Relaxed structures: P63/mmc K3As(0001) on I-42d CuGaSe2(103)

4 cells of K3As(0001) on 2 of CuGaSe2(103), with [11-20] along [010]; the film is strained by +0.8% and −2.8% in the plane and +0.4% along its normal. The learned potential PET-MAD placed the film on the substrate, for up to three pairs of terminations. DFT then relaxed up to 6 Å on each side of the interface, with the rest of the substrate held and the rest of the film rigid, and the same atoms of each slab alone.

The interface (20 As, 32 Cu, 32 Ga, 60 K and 64 Se atoms), relaxed in r2SCAN+rVV10:
208
Lattice="5.5943 0 0 0 20.0888 0 0 0 64" pbc="T T F"
Se 4.053 0.865 7.088
Se 1.255 10.91 7.088
Se 1.378 7.05 7.932
Se 4.175 17.095 7.932
Ga 2.309 9.265 8.179
Ga 5.106 19.309 8.179
Se 1.384 3.21 8.841
Se 4.181 13.255 8.841
Cu 2.961 1.285 9.143
Ga 2.435 5.297 9.096
Cu 0.164 11.33 9.143
Ga 5.233 15.341 9.096
Se 4.207 9.44 9.656
Se 1.41 19.485 9.656
Cu 0.094 7.519 9.927
Cu 2.891 17.563 9.927
Se 4.308 5.599 10.501
Se 1.51 15.644 10.501
Ga 0.019 3.526 10.796
Ga 2.817 13.57 10.796
Se 4.153 1.66 11.211
Se 1.356 11.704 11.211
Ga 2.824 9.808 11.601
Ga 0.027 19.852 11.601
Se 1.391 7.875 11.947
Se 4.189 17.919 11.947
Cu 2.785 5.951 12.336
Cu 5.582 15.996 12.336
Se 1.42 4.018 12.748
Se 4.217 14.062 12.748
Cu 2.797 2.091 13.132
Cu 0 12.135 13.132
Se 1.399 0.182 13.529
Se 4.196 10.226 13.529
Ga 0 8.282 13.901
Ga 2.797 18.326 13.901
Se 4.174 6.355 14.285
Se 1.377 16.399 14.285
Ga 0 4.428 14.67
Ga 2.797 14.472 14.67
Se 4.196 2.483 15.042
Se 1.399 12.527 15.042
Cu 0 0.574 15.438
Cu 2.797 10.618 15.438
Se 1.42 8.691 15.823
Se 4.217 18.736 15.823
Cu 2.797 6.765 16.207
Cu 0 16.809 16.207
Se 1.399 4.856 16.603
Se 4.196 14.9 16.603
Ga 2.797 2.911 16.976
Ga 0 12.955 16.976
Se 1.377 0.984 17.36
Se 4.174 11.028 17.36
Ga 0 9.101 17.744
Ga 2.797 19.146 17.744
Se 4.196 7.157 18.117
Se 1.399 17.201 18.117
Cu 0 5.248 18.513
Cu 2.797 15.292 18.513
Se 4.217 3.321 18.897
Se 1.42 13.365 18.897
Cu 0 1.394 19.282
Cu 2.797 11.438 19.282
Se 1.399 9.53 19.678
Se 4.196 19.574 19.678
Ga 2.797 7.585 20.05
Ga 0 17.629 20.05
Se 1.377 5.658 20.434
Se 4.174 15.702 20.434
Ga 2.797 3.731 20.819
Ga 0 13.775 20.819
Se 1.399 1.786 21.191
Se 4.196 11.83 21.191
Cu 0 9.921 21.587
Cu 2.797 19.966 21.587
Se 4.217 7.995 21.972
Se 1.42 18.039 21.972
Cu 0 6.068 22.356
Cu 2.797 16.112 22.356
Se 4.196 4.159 22.752
Se 1.399 14.203 22.752
Ga 0 2.214 23.125
Ga 2.797 12.258 23.125
Se 4.174 0.287 23.509
Se 1.377 10.331 23.509
Ga 2.797 8.405 23.893
Ga 0 18.449 23.893
Se 1.399 6.46 24.266
Se 4.196 16.504 24.266
Cu 2.797 4.551 24.662
Cu 0 14.595 24.662
Se 1.42 2.624 25.046
Se 4.217 12.668 25.046
Cu 2.797 0.697 25.431
Cu 0 10.741 25.431
Se 4.196 8.832 25.827
Se 1.399 18.877 25.827
Ga 5.592 6.853 26.171
Ga 2.858 16.957 26.204
Se 4.132 4.937 26.618
Se 1.361 15.042 26.617
Ga 5.582 2.99 26.962
Ga 2.764 13.094 26.961
Se 4.251 0.999 27.263
Se 1.397 11.109 27.343
Cu 2.845 9.137 27.88
Cu 0.221 19.292 27.984
Se 1.24 7.29 28.2
Se 4.141 17.431 28.231
Cu 2.93 5.463 28.676
Cu 0.186 15.543 28.72
Se 1.394 3.476 28.884
Se 4.17 13.625 28.897
Ga 4.454 7.473 29.017
Ga 1.717 17.624 28.996
Ga 5.51 11.607 29.235
Ga 3.162 1.754 29.388
Se 4.08 9.755 29.902
Cu 5.469 1.89 30.03
Se 1.463 0.024 30.054
Cu 2.243 13.875 30.395
Cu 3.923 3.62 30.754
Se 1.495 16.057 30.845
Se 3.852 5.977 30.914
Se 1.287 11.836 31.178
K 1.287 8.55 31.492
K 4.379 18.773 31.511
K 0.998 4.508 32.228
K 4.849 14.464 32.25
Se 3.485 2.368 32.718
Cu 2.136 13.108 32.895
K 0.608 1.126 33.774
K 3.331 6.593 34.118
K 5.412 11.246 34.063
K 2.48 16.615 34.055
As 0.465 8.06 34.831
As 5.369 18.158 34.808
As 3.027 3.261 34.957
As 2.849 13.348 34.974
K 2.923 9.866 36.127
K 2.957 19.966 36.099
K 0.263 4.864 36.188
K 0.012 14.938 36.177
K 2.943 3.155 38.074
K 0.146 8.177 38.074
K 2.943 13.2 38.074
K 0.146 18.222 38.074
K 0.146 1.472 39.787
As 0.145 4.798 39.787
K 2.943 6.494 39.787
As 2.943 9.82 39.787
K 0.146 11.517 39.787
As 0.145 14.842 39.787
K 2.943 16.539 39.787
As 2.943 19.865 39.787
K 2.942 3.154 41.501
K 0.145 8.176 41.501
K 2.942 13.198 41.501
K 0.145 18.221 41.501
K 0.144 4.835 43.176
K 2.941 9.857 43.176
K 0.144 14.88 43.176
K 2.941 19.902 43.176
K 0.143 1.496 44.889
As 2.941 3.193 44.89
K 2.94 6.518 44.889
As 0.143 8.215 44.89
K 0.143 11.54 44.889
As 2.941 13.237 44.89
K 2.94 16.562 44.889
As 0.143 18.26 44.89
K 0.144 4.836 46.602
K 2.941 9.859 46.602
K 0.144 14.881 46.602
K 2.941 19.903 46.602
K 2.943 3.155 48.28
K 0.146 8.177 48.28
K 2.943 13.2 48.28
K 0.146 18.222 48.28
K 0.146 1.472 49.993
As 0.145 4.798 49.993
K 2.943 6.494 49.993
As 2.943 9.82 49.993
K 0.146 11.517 49.993
As 0.145 14.842 49.993
K 2.943 16.539 49.993
As 2.943 19.865 49.993
K 2.942 3.154 51.707
K 0.145 8.176 51.707
K 2.942 13.198 51.707
K 0.145 18.221 51.707
K 0.144 4.848 53.403
K 2.942 9.87 53.403
K 0.144 14.892 53.403
K 2.942 19.915 53.403
K 0.143 1.527 55.148
As 2.94 3.239 55.147
K 2.941 6.549 55.148
As 0.142 8.261 55.147
K 0.143 11.571 55.148
As 2.94 13.283 55.147
K 2.941 16.593 55.148
As 0.142 18.305 55.147
K 0.143 4.781 56.933
K 2.94 9.803 56.933
K 0.143 14.825 56.933
K 2.94 19.847 56.933

The strained slab of P63/mmc K3As(0001) alone (20 As and 60 K atoms), relaxed in r2SCAN+rVV10:
80
Lattice="5.5943 0 0 0 20.0888 0 0 0 38.4" pbc="T T F"
K 2.97 9.084 7.141
K 2.945 19.093 7.14
K 0.199 5.177 7.314
K 0.137 15.219 7.31
K 0.15 1.544 8.441
K 0.161 11.595 8.438
As 0.165 8.226 8.957
As 0.14 18.261 8.97
As 2.945 3.305 9.067
As 2.953 13.349 9.063
K 2.965 6.539 9.671
K 2.94 16.58 9.721
K 2.952 0.099 10.603
K 2.958 10.133 10.611
K 0.151 4.545 10.723
K 0.159 14.575 10.712
K 2.949 3.178 12.402
K 0.152 8.2 12.402
K 2.949 13.222 12.402
K 0.152 18.244 12.402
K 0.152 1.495 14.115
As 0.152 4.821 14.115
K 2.949 6.517 14.115
As 2.949 9.843 14.115
K 0.152 11.539 14.115
As 0.152 14.865 14.115
K 2.949 16.561 14.115
As 2.949 19.887 14.115
K 2.949 3.176 15.829
K 0.151 8.199 15.829
K 2.949 13.221 15.829
K 0.151 18.243 15.829
K 0.15 4.858 17.504
K 2.947 9.88 17.504
K 0.15 14.902 17.504
K 2.947 19.924 17.504
K 0.149 1.518 19.217
As 2.947 3.216 19.218
K 2.946 6.541 19.217
As 0.15 8.238 19.218
K 0.149 11.563 19.217
As 2.947 13.26 19.218
K 2.946 16.585 19.217
As 0.15 18.282 19.218
K 0.15 4.859 20.93
K 2.947 9.881 20.93
K 0.15 14.903 20.93
K 2.947 19.925 20.93
K 2.949 3.178 22.608
K 0.152 8.2 22.608
K 2.949 13.222 22.608
K 0.152 18.244 22.608
K 0.152 1.495 24.321
As 0.152 4.821 24.321
K 2.949 6.517 24.321
As 2.949 9.843 24.321
K 0.152 11.539 24.321
As 0.152 14.865 24.321
K 2.949 16.561 24.321
As 2.949 19.887 24.321
K 2.949 3.176 26.035
K 0.151 8.199 26.035
K 2.949 13.221 26.035
K 0.151 18.243 26.035
K 0.15 4.87 27.731
K 2.948 9.893 27.731
K 0.15 14.915 27.731
K 2.948 19.937 27.731
K 0.15 1.549 29.476
As 2.946 3.261 29.475
K 2.947 6.572 29.476
As 0.149 8.284 29.475
K 0.15 11.594 29.476
As 2.946 13.306 29.475
K 2.947 16.616 29.476
As 0.149 18.328 29.475
K 0.149 4.803 31.261
K 2.946 9.825 31.261
K 0.149 14.848 31.261
K 2.946 19.87 31.261

The interface (20 As, 32 Cu, 32 Ga, 60 K and 64 Se atoms), relaxed in r2SCAN+rVV10:
208
Lattice="5.5943 0 0 0 20.0888 0 0 0 64" pbc="T T F"
Se 3.852 9.321 6.994
Se 1.055 19.365 6.994
Se 4.085 5.571 7.633
Se 1.288 15.615 7.633
Cu 2.649 0.664 7.705
Cu 5.447 10.708 7.705
Cu 5.125 7.651 8.101
Cu 2.328 17.696 8.101
Ga 5.162 3.937 8.803
Ga 2.365 13.981 8.803
Se 4.246 1.71 8.901
Se 1.448 11.754 8.901
Ga 2.873 9.735 9.105
Ga 0.076 19.779 9.105
Se 1.408 7.808 9.534
Se 4.205 17.852 9.534
Cu 3.032 5.923 9.748
Cu 0.235 15.968 9.748
Se 1.428 4.074 10.306
Se 4.225 14.119 10.306
Cu 2.714 2.082 10.739
Cu 5.512 12.126 10.739
Se 1.384 0.133 11.118
Se 4.181 10.177 11.118
Ga 0.028 8.256 11.464
Ga 2.825 18.3 11.464
Se 4.163 6.341 11.845
Se 1.366 16.385 11.845
Ga 0 4.428 12.249
Ga 2.797 14.472 12.249
Se 4.196 2.483 12.621
Se 1.399 12.527 12.621
Cu 0 0.574 13.018
Cu 2.797 10.618 13.018
Se 1.42 8.691 13.402
Se 4.217 18.736 13.402
Cu 2.797 6.765 13.786
Cu 0 16.809 13.786
Se 1.399 4.856 14.182
Se 4.196 14.9 14.182
Ga 2.797 2.911 14.555
Ga 0 12.955 14.555
Se 1.377 0.984 14.939
Se 4.174 11.028 14.939
Ga 0 9.101 15.323
Ga 2.797 19.146 15.323
Se 4.196 7.157 15.696
Se 1.399 17.201 15.696
Cu 0 5.248 16.092
Cu 2.797 15.292 16.092
Se 4.217 3.321 16.476
Se 1.42 13.365 16.476
Cu 0 1.394 16.861
Cu 2.797 11.438 16.861
Se 1.399 9.53 17.257
Se 4.196 19.574 17.257
Ga 2.797 7.585 17.629
Ga 0 17.629 17.629
Se 1.377 5.658 18.014
Se 4.174 15.702 18.014
Ga 2.797 3.731 18.398
Ga 0 13.775 18.398
Se 1.399 1.786 18.77
Se 4.196 11.83 18.77
Cu 0 9.921 19.167
Cu 2.797 19.966 19.167
Se 4.217 7.995 19.551
Se 1.42 18.039 19.551
Cu 0 6.068 19.935
Cu 2.797 16.112 19.935
Se 4.196 4.159 20.331
Se 1.399 14.203 20.331
Ga 0 2.214 20.704
Ga 2.797 12.258 20.704
Se 4.174 0.287 21.088
Se 1.377 10.331 21.088
Ga 2.797 8.405 21.473
Ga 0 18.449 21.473
Se 1.399 6.46 21.845
Se 4.196 16.504 21.845
Cu 2.797 4.551 22.241
Cu 0 14.595 22.241
Se 1.42 2.624 22.625
Se 4.217 12.668 22.625
Cu 2.797 0.697 23.01
Cu 0 10.741 23.01
Se 4.196 8.832 23.406
Se 1.399 18.877 23.406
Ga 0 6.888 23.778
Ga 2.797 16.932 23.778
Se 4.174 4.961 24.163
Se 1.377 15.005 24.163
Ga 0 3.034 24.547
Ga 2.797 13.078 24.547
Se 4.196 1.089 24.919
Se 1.399 11.133 24.919
Cu 2.797 9.225 25.316
Cu 0 19.269 25.316
Se 1.408 7.308 25.73
Se 4.233 17.339 25.706
Cu 2.797 5.364 26.147
Cu 0.052 15.433 26.109
Se 4.217 13.525 26.418
Se 1.374 3.442 26.533
Ga 2.852 1.527 26.884
Ga 0.083 11.656 26.855
Se 4.149 9.76 27.249
Se 1.408 19.67 27.171
Ga 5.542 7.847 27.613
Ga 2.808 17.767 27.637
Se 4.305 5.724 28.001
Se 1.489 15.773 27.999
Cu 0.036 3.66 28.575
Cu 3.231 14.162 28.607
Se 1.411 12.213 28.778
Se 4.042 1.865 28.941
Cu 5.539 20.075 29.016
Cu 2.819 10.19 29.233
Ga 2.384 6.046 29.332
Ga 4.99 15.688 29.444
Se 1.413 8.2 29.541
Se 4.242 18.058 29.584
Ga 4.966 13.054 29.974
Ga 1.53 1.429 30.198
Se 1.383 4.292 30.508
Se 3.98 11.188 31.091
Se 0.324 14.814 31.522
K 1.651 17.917 31.746
K 4.124 3.253 32.103
K 1.145 10.195 32.17
Se 1.119 1.171 32.693
K 3.117 13.897 32.788
K 1.1 5.933 33.565
K 3.88 0.315 34.152
K 3.902 10.536 34.412
K 0.652 15.535 34.641
As 1.103 2.394 34.863
As 3.875 7.255 34.894
As 1.061 12.204 35.026
As 3.484 17.19 34.953
K 3.861 4.066 36.085
K 0.932 19.006 36.137
K 1.054 8.814 36.27
K 3.723 13.857 36.443
K 0.987 2.179 38.168
K 3.784 7.201 38.168
K 0.987 12.223 38.168
K 3.784 17.245 38.168
K 3.785 0.496 39.881
As 3.784 3.822 39.881
K 0.987 5.518 39.881
As 0.987 8.844 39.881
K 3.785 10.54 39.881
As 3.784 13.866 39.881
K 0.987 15.562 39.881
As 0.987 18.888 39.881
K 0.987 2.177 41.595
K 3.784 7.199 41.595
K 0.987 12.222 41.595
K 3.784 17.244 41.595
K 3.782 3.859 43.27
K 0.985 8.881 43.27
K 3.782 13.903 43.27
K 0.985 18.925 43.27
K 3.781 0.519 44.983
As 0.985 2.216 44.984
K 0.984 5.542 44.983
As 3.782 7.239 44.984
K 3.781 10.564 44.983
As 0.985 12.261 44.984
K 0.984 15.586 44.983
As 3.782 17.283 44.984
K 3.782 3.86 46.696
K 0.985 8.882 46.696
K 3.782 13.904 46.696
K 0.985 18.926 46.696
K 0.987 2.179 48.374
K 3.784 7.201 48.374
K 0.987 12.223 48.374
K 3.784 17.245 48.374
K 3.785 0.496 50.087
As 3.784 3.822 50.087
K 0.987 5.518 50.087
As 0.987 8.844 50.087
K 3.785 10.54 50.087
As 3.784 13.866 50.087
K 0.987 15.562 50.087
As 0.987 18.888 50.087
K 0.987 2.177 51.801
K 3.784 7.199 51.801
K 0.987 12.222 51.801
K 3.784 17.244 51.801
K 3.783 3.872 53.497
K 0.986 8.894 53.497
K 3.783 13.916 53.497
K 0.986 18.938 53.497
K 3.782 0.55 55.242
As 0.984 2.262 55.241
K 0.985 5.572 55.242
As 3.781 7.285 55.241
K 3.782 10.595 55.242
As 0.984 12.307 55.241
K 0.985 15.617 55.242
As 3.781 17.329 55.241
K 3.782 3.804 57.027
K 0.984 8.826 57.027
K 3.782 13.848 57.027
K 0.984 18.871 57.027
